Relaxed structures: P63mc PbI2(0001) [4H polytype] on R-3m CaGa2As2(10-14)

4 cells of PbI2(0001) on 2 of CaGa2As2(10-14), with [1-100] along [1-210]; the film is strained by +3.8% and +0.5% in the plane and −2.5% along its normal. The learned potential PET-MAD placed the film on the substrate, for up to three pairs of terminations. DFT then relaxed up to 6 Å on each side of the interface, with the rest of the substrate held and the rest of the film rigid, and the same atoms of each slab alone.

The interface (32 As, 16 Ca, 32 Ga, 32 I and 16 Pb atoms), relaxed in r2SCAN+rVV10:
128
Lattice="7.9522 0 0 0 9.4823 0 0 0 64" pbc="T T F"
Ga 1.987 3.596 7.584
Ga 5.963 3.596 7.584
As 3.975 5.048 7.566
As 7.951 5.048 7.566
Ca 1.985 7.285 7.724
Ca 5.961 7.285 7.724
As 3.974 9.4 7.684
As 7.95 9.4 7.684
Ga 1.987 1.243 8.251
Ga 5.963 1.243 8.251
Ga 0.003 5.274 10.142
Ga 3.979 5.274 10.142
As 1.99 6.713 10.638
As 5.966 6.713 10.638
Ca 0 8.961 10.676
Ca 3.976 8.961 10.676
As 1.99 1.693 10.787
As 5.966 1.693 10.787
Ga 0.001 3.135 11.299
Ga 3.977 3.135 11.299
Ga 1.988 6.947 13.13
Ga 5.964 6.947 13.13
As 0 8.395 13.64
As 3.976 8.395 13.64
Ca 1.988 1.146 13.716
Ca 5.964 1.146 13.716
As 0 3.379 13.792
As 3.976 3.379 13.792
Ga 1.988 4.827 14.303
Ga 5.964 4.827 14.303
Ga 0 8.614 16.143
Ga 3.976 8.614 16.143
As 1.988 0.58 16.653
As 5.964 0.58 16.653
Ca 0 2.813 16.729
Ca 3.976 2.813 16.729
As 1.988 5.047 16.805
As 5.964 5.047 16.805
Ga 0 6.494 17.316
Ga 3.976 6.494 17.316
Ga 1.988 0.799 19.156
Ga 5.964 0.799 19.156
As 0 2.247 19.666
As 3.976 2.247 19.666
Ca 1.988 4.481 19.742
Ca 5.964 4.481 19.742
As 0 6.714 19.818
As 3.976 6.714 19.818
Ga 1.988 8.162 20.329
Ga 5.964 8.162 20.329
Ga 0 2.467 22.168
Ga 3.976 2.467 22.168
As 1.988 3.914 22.679
As 5.964 3.914 22.679
Ca 0 6.148 22.755
Ca 3.976 6.148 22.755
As 1.988 8.381 22.831
As 5.964 8.381 22.831
Ga 0 0.346 23.342
Ga 3.976 0.346 23.342
Ga 1.994 4.134 25.174
Ga 5.961 4.134 25.175
As 0.002 5.562 25.687
As 3.978 5.57 25.705
As 0.001 0.553 25.845
As 3.977 0.551 25.846
Ca 1.989 7.791 25.819
Ca 5.966 7.792 25.817
Ga 1.989 1.995 26.311
Ga 5.966 1.996 26.314
Ga 0.003 6.061 28.194
Ga 3.979 6.077 28.232
Ca 0.005 0.045 28.806
Ca 3.981 0.017 28.792
Ga 0.004 3.72 28.828
As 1.977 7.379 28.808
As 5.981 7.381 28.802
As 1.997 2.278 28.852
As 5.962 2.279 28.858
Ga 3.979 3.737 28.858
I 0.009 1.108 32.145
I 3.933 3.669 32.12
I 7.898 5.962 32.109
I 3.986 8.491 32.129
Pb 6.63 3.656 33.929
Pb 2.596 6.008 33.897
Pb 2.691 1.252 33.999
Pb 6.639 8.327 33.992
I 1.354 3.704 35.748
I 5.374 1.24 35.784
I 5.313 5.907 35.754
I 1.397 8.374 35.783
I 0.125 1.249 39.025
I 4.101 3.62 39.025
I 0.125 5.99 39.025
I 4.101 8.361 39.025
Pb 5.393 1.25 40.849
Pb 1.417 3.62 40.849
Pb 5.393 5.991 40.849
Pb 1.417 8.361 40.849
I 2.722 1.247 42.674
I 6.698 3.618 42.674
I 2.722 5.988 42.674
I 6.698 8.359 42.674
I 0.053 1.248 45.908
I 4.029 3.619 45.908
I 0.053 5.99 45.908
I 4.029 8.36 45.908
Pb 2.735 1.247 47.734
Pb 6.711 3.617 47.734
Pb 2.735 5.988 47.734
Pb 6.711 8.358 47.734
I 5.406 1.246 49.558
I 1.43 3.617 49.558
I 5.406 5.987 49.558
I 1.43 8.358 49.558
I 0.202 1.248 52.835
I 4.178 3.618 52.835
I 0.202 5.989 52.835
I 4.178 8.36 52.835
Pb 5.469 1.25 54.655
Pb 1.493 3.62 54.655
Pb 5.469 5.991 54.655
Pb 1.493 8.361 54.655
I 2.786 1.247 56.486
I 6.762 3.617 56.486
I 2.786 5.988 56.486
I 6.762 8.359 56.486

The strained slab of P63mc PbI2(0001) [4H polytype] alone (32 I and 16 Pb atoms), relaxed in r2SCAN+rVV10:
48
Lattice="7.9522 0 0 0 9.4823 0 0 0 38.4" pbc="T T F"
I 7.945 1.248 7.001
I 3.968 3.623 6.999
I 7.943 5.989 7.003
I 3.969 8.362 7.002
Pb 2.676 1.253 8.835
Pb 6.652 3.62 8.833
Pb 2.675 5.995 8.831
Pb 6.652 8.365 8.833
I 1.383 3.624 10.65
I 5.362 1.25 10.653
I 5.363 5.992 10.651
I 1.385 8.362 10.656
I 0.154 1.254 13.94
I 4.13 3.624 13.94
I 0.154 5.995 13.94
I 4.13 8.366 13.94
Pb 5.422 1.254 15.764
Pb 1.446 3.625 15.764
Pb 5.422 5.995 15.764
Pb 1.446 8.366 15.764
I 2.75 1.252 17.589
I 6.726 3.622 17.589
I 2.75 5.993 17.589
I 6.726 8.364 17.589
I 0.081 1.253 20.823
I 4.058 3.624 20.823
I 0.081 5.994 20.823
I 4.058 8.365 20.823
Pb 2.763 1.251 22.648
Pb 6.739 3.622 22.648
Pb 2.763 5.992 22.648
Pb 6.739 8.363 22.648
I 5.435 1.251 24.473
I 1.459 3.621 24.473
I 5.435 5.992 24.473
I 1.459 8.362 24.473
I 0.231 1.252 27.749
I 4.207 3.623 27.749
I 0.231 5.994 27.749
I 4.207 8.364 27.749
Pb 5.497 1.254 29.57
Pb 1.521 3.625 29.57
Pb 5.497 5.995 29.57
Pb 1.521 8.366 29.57
I 2.815 1.252 31.401
I 6.791 3.622 31.401
I 2.815 5.993 31.401
I 6.791 8.363 31.401
